Relaxed surfaces of RuIrO4 (Cmmm)

Miller indices refer to the conventional cell with roughly a = 6.4 Å, b = 6.4 Å, c = 3.2 Å. A slab's termination, or an adsorbate's site, needn't be the most stable one. Unless it was free, the lattice is the bulk crystal's, which may come from another functional.

A (010) slab (6 Ir, 24 O and 6 Ru atoms), relaxed in RPBE:
36
Lattice="6.3336 0 0 3.1668 6.4481 0 0 0 23.3665" pbc="T T F"
O 3.167 3.224 7.227
O 6.334 3.224 7.227
O 1.583 1.231 8.415
O 4.75 1.231 8.415
Ir 1.583 3.224 8.41
Ir 4.75 3.224 8.41
O 4.75 5.217 8.415
O 7.917 5.217 8.415
Ru 0 0 8.539
Ru 3.167 0 8.539
O 3.167 3.224 9.701
O 6.334 3.224 9.701
O 0 0 10.446
O 3.167 0 10.446
Ir 1.583 0 11.683
Ir 4.75 0 11.683
O 1.583 1.99 11.683
O 4.75 1.99 11.683
Ru 3.167 3.224 11.683
Ru 6.334 3.224 11.683
O 4.75 4.458 11.683
O 7.917 4.458 11.683
O 0 0 12.921
O 3.167 0 12.921
O 3.167 3.224 13.666
O 6.334 3.224 13.666
Ru 0 0 14.828
Ru 3.167 0 14.828
O 1.583 1.231 14.951
O 4.75 1.231 14.951
Ir 1.583 3.224 14.956
Ir 4.75 3.224 14.956
O 4.75 5.217 14.951
O 7.917 5.217 14.951
O 3.167 3.224 16.139
O 6.334 3.224 16.139

A (010) slab with OH added as an adsorbate (1 H, 6 Ir, 25 O and 6 Ru atoms), relaxed in RPBE with the first 22 atoms held:
38
Lattice="6.3336 0 0 3.1668 6.4481 0 0 0 23.3665" pbc="T T F"
O 3.167 3.224 5.977
O 6.334 3.224 5.977
O 1.583 1.231 7.165
O 4.75 1.231 7.165
Ir 1.583 3.224 7.16
Ir 4.75 3.224 7.16
O 4.75 5.217 7.165
O 7.917 5.217 7.165
Ru 0 0 7.289
Ru 3.167 0 7.289
O 3.167 3.224 8.451
O 6.334 3.224 8.451
O 0 0 9.196
O 3.167 0 9.196
Ir 1.583 0 10.433
Ir 4.75 0 10.433
O 1.583 1.99 10.433
O 4.75 1.99 10.433
Ru 3.167 3.224 10.433
Ru 6.334 3.224 10.433
O 4.75 4.458 10.433
O 7.917 4.458 10.433
O 3.17 0.001 11.7
O 6.331 0.001 11.651
O 3.168 3.232 12.408
O 6.334 3.223 12.408
Ru 0.008 0.005 13.544
Ru 3.169 0.005 13.714
O 1.571 1.241 13.661
O 4.768 1.238 13.69
Ir 1.584 3.226 13.691
Ir 4.751 3.232 13.69
O 4.736 5.217 13.661
O 7.934 5.22 13.692
O 3.169 3.23 14.87
O 6.334 3.229 14.869
O 3.058 0.006 15.62
H 3.928 0.009 16.063

A (010) slab with O2H added as an adsorbate (1 H, 6 Ir, 26 O and 6 Ru atoms), relaxed in RPBE with the first 22 atoms held:
39
Lattice="6.3336 0 0 3.1668 6.4481 0 0 0 23.3665" pbc="T T F"
O 3.167 3.224 5.977
O 6.334 3.224 5.977
O 1.583 1.231 7.165
O 4.75 1.231 7.165
Ir 1.583 3.224 7.16
Ir 4.75 3.224 7.16
O 4.75 5.217 7.165
O 7.917 5.217 7.165
Ru 0 0 7.289
Ru 3.167 0 7.289
O 3.167 3.224 8.451
O 6.334 3.224 8.451
O 0 0 9.196
O 3.167 0 9.196
Ir 1.583 0 10.433
Ir 4.75 0 10.433
O 1.583 1.99 10.433
O 4.75 1.99 10.433
Ru 3.167 3.224 10.433
Ru 6.334 3.224 10.433
O 4.75 4.458 10.433
O 7.917 4.458 10.433
O 3.17 6.441 11.651
O 6.33 6.438 11.7
O 3.167 3.228 12.41
O 6.334 3.223 12.41
Ru 0.003 0.001 13.543
Ru 3.185 0 13.701
O 1.562 1.24 13.673
O 4.773 1.24 13.653
Ir 1.584 3.22 13.694
Ir 4.751 3.227 13.69
O 4.737 5.21 13.683
O 7.94 5.208 13.675
O 3.169 3.213 14.875
O 6.333 3.23 14.876
O 3.13 0.11 15.6
O 4.415 0.054 16.259
H 4.202 0.558 17.07

A (010) slab (8 Ir, 32 O and 8 Ru atoms), relaxed in r2SCAN:
48
Lattice="6.2734 0 0 3.1367 6.3482 0 0 0 26.3836" pbc="T T F"
O 3.137 0.01 7.193
O 6.273 0.01 7.193
Ir 1.568 0.006 8.362
Ir 4.705 0.006 8.362
O 1.568 1.965 8.415
O 4.705 1.965 8.415
O 4.705 4.394 8.422
O 7.842 4.394 8.422
Ru 3.137 3.18 8.544
Ru 6.273 3.18 8.544
O 3.137 0.006 9.618
O 6.273 0.006 9.618
O 3.137 3.171 10.421
O 6.273 3.171 10.421
O 1.568 1.216 11.589
O 4.705 1.216 11.589
Ir 1.568 3.173 11.643
Ir 4.705 3.173 11.643
O 4.705 5.13 11.582
O 7.842 5.13 11.582
Ru 3.137 6.347 11.55
Ru 6.273 6.347 11.55
O 3.137 3.173 12.869
O 6.273 3.173 12.869
O 3.137 6.339 13.514
O 6.273 6.339 13.514
Ir 4.705 6.339 14.74
Ir 7.842 6.339 14.74
O 1.568 1.948 14.795
O 4.705 1.948 14.795
Ru 3.137 3.165 14.833
Ru 6.273 3.165 14.833
O 4.705 4.382 14.802
O 7.842 4.382 14.802
O 3.137 6.342 15.962
O 6.273 6.342 15.962
O 3.137 3.158 16.766
O 6.273 3.158 16.766
Ru 3.137 6.333 17.84
Ru 6.273 6.333 17.84
O 1.568 1.2 17.969
O 4.705 1.2 17.969
Ir 1.568 3.158 18.022
Ir 4.705 3.158 18.022
O 4.705 5.119 17.962
O 7.842 5.119 17.962
O 3.137 3.154 19.191
O 6.273 3.154 19.191

A (100) slab (8 Ir, 32 O and 8 Ru atoms), relaxed in r2SCAN:
48
Lattice="6.2734 0 0 3.1367 6.3437 0 0 0 26.3782" pbc="T T F"
O 1.568 0.002 7.25
O 4.705 0.002 7.25
Ru 3.137 0.004 8.35
Ru 6.273 0.004 8.35
O 3.137 1.967 8.379
O 6.273 1.967 8.379
O 3.137 4.383 8.371
O 6.273 4.383 8.371
Ir 4.705 3.176 8.499
Ir 7.842 3.176 8.499
O 1.568 0.002 9.627
O 4.705 0.002 9.627
O 4.705 3.179 10.413
O 7.842 3.179 10.413
Ir 1.568 0.011 11.584
Ir 4.705 0.011 11.584
O 3.137 1.234 11.582
O 6.273 1.234 11.582
Ru 3.137 3.183 11.616
Ru 6.273 3.183 11.616
O 3.137 5.132 11.592
O 6.273 5.132 11.592
O 4.705 3.181 12.843
O 7.842 3.181 12.843
O 1.568 0.021 13.535
O 4.705 0.021 13.535
Ru 3.137 0.019 14.762
Ru 6.273 0.019 14.762
O 3.137 1.967 14.796
O 6.273 1.967 14.796
Ir 4.705 3.19 14.794
Ir 7.842 3.19 14.794
O 3.137 4.413 14.786
O 6.273 4.413 14.786
O 1.568 0.022 15.965
O 4.705 0.022 15.965
O 4.705 3.2 16.751
O 7.842 3.2 16.751
Ir 1.568 0.025 17.879
Ir 4.705 0.025 17.879
O 3.137 1.234 17.999
O 6.273 1.234 17.999
Ru 3.137 3.197 18.028
Ru 6.273 3.197 18.028
O 3.137 5.162 18.008
O 6.273 5.162 18.008
O 4.705 3.2 19.128
O 7.842 3.2 19.128

A (111) slab (4 Ir, 16 O and 4 Ru atoms), relaxed in r2SCAN:
24
Lattice="4.4803 0 0 0.0032 5.4806 0 0 0 23.7258" pbc="T T F"
O 3.589 0.205 7.294
O 3.155 2.941 7.294
Ru 4.356 1.73 8.034
Ir 2.352 4.464 8.042
O 1.358 0.624 8.781
O 0.894 3.361 8.791
O 3.62 1.98 9.801
O 3.106 4.721 9.833
Ir 2.217 0.847 10.569
Ru 0.021 3.585 10.564
O 1.379 2.46 11.366
O 0.856 5.198 11.364
O 3.098 1.034 12.36
O 3.625 3.777 12.362
Ir 2.261 2.647 13.157
Ru 4.46 5.39 13.162
O 0.857 1.515 13.925
O 1.375 4.254 13.893
O 3.584 0.133 14.935
O 3.119 2.871 14.945
Ru 0.121 1.764 15.692
Ir 2.129 4.512 15.683
O 1.322 0.554 16.432
O 0.888 3.29 16.432

A (130) slab (12 Ir, 48 O and 12 Ru atoms), relaxed in r2SCAN:
72
Lattice="6.2734 0 0 0 10.0461 0 0 0 26.4459" pbc="T T F"
O 1.568 9.061 7.478
O 4.705 9.238 7.568
Ir 1.569 7.185 7.715
O 3.138 3.397 8.069
O 6.272 3.397 8.069
Ru 3.165 0.052 8.261
Ru 6.245 0.053 8.261
O 0.018 6.625 8.403
O 3.119 6.625 8.403
O 1.569 1.213 8.607
O 4.705 1.202 8.708
Ir 1.569 3.059 9.186
Ir 4.705 3.065 9.2
O 4.705 4.871 9.836
O 1.568 4.87 9.856
O 0.001 9.351 10.018
O 3.136 9.351 10.018
Ru 3.145 6.017 10.231
Ru 6.265 6.017 10.231
O 0.005 2.669 10.377
O 3.132 2.669 10.378
O 4.705 7.172 10.627
O 1.569 7.161 10.655
Ir 1.569 9.023 11.213
Ir 4.705 9.031 11.216
O 1.569 0.852 11.789
O 4.705 0.854 11.797
O 3.141 5.387 12.065
O 6.269 5.387 12.065
Ru 0.001 2.007 12.198
Ru 3.136 2.007 12.198
O 0 8.671 12.396
O 3.137 8.671 12.396
O 1.569 3.153 12.614
O 4.705 3.152 12.611
Ir 1.569 5.017 13.22
Ir 4.705 5.008 13.226
O 1.569 6.874 13.835
O 4.705 6.872 13.832
O 0 1.355 14.05
O 3.137 1.355 14.05
Ru 0 8.019 14.248
Ru 3.137 8.018 14.248
O 0.004 4.638 14.381
O 3.133 4.639 14.381
O 1.569 9.171 14.649
O 4.705 9.174 14.657
Ir 1.569 0.994 15.23
Ir 4.705 1.003 15.232
O 1.569 2.854 15.819
O 4.705 2.864 15.791
O 3.142 7.356 16.068
O 6.269 7.356 16.068
Ru 0.009 4.008 16.215
Ru 3.128 4.008 16.215
O -0.001 0.674 16.428
O 3.138 0.674 16.428
O 1.569 5.155 16.61
O 4.705 5.155 16.59
Ir 1.569 6.96 17.246
Ir 4.705 6.966 17.26
O 1.569 8.823 17.738
O 4.705 8.813 17.839
O 3.154 3.4 18.043
O 6.256 3.4 18.043
Ru 0.029 9.973 18.185
Ru 3.108 9.973 18.185
O 0.002 6.629 18.377
O 3.136 6.629 18.377
Ir 4.705 2.841 18.731
O 1.569 0.787 18.877
O 4.705 0.964 18.968
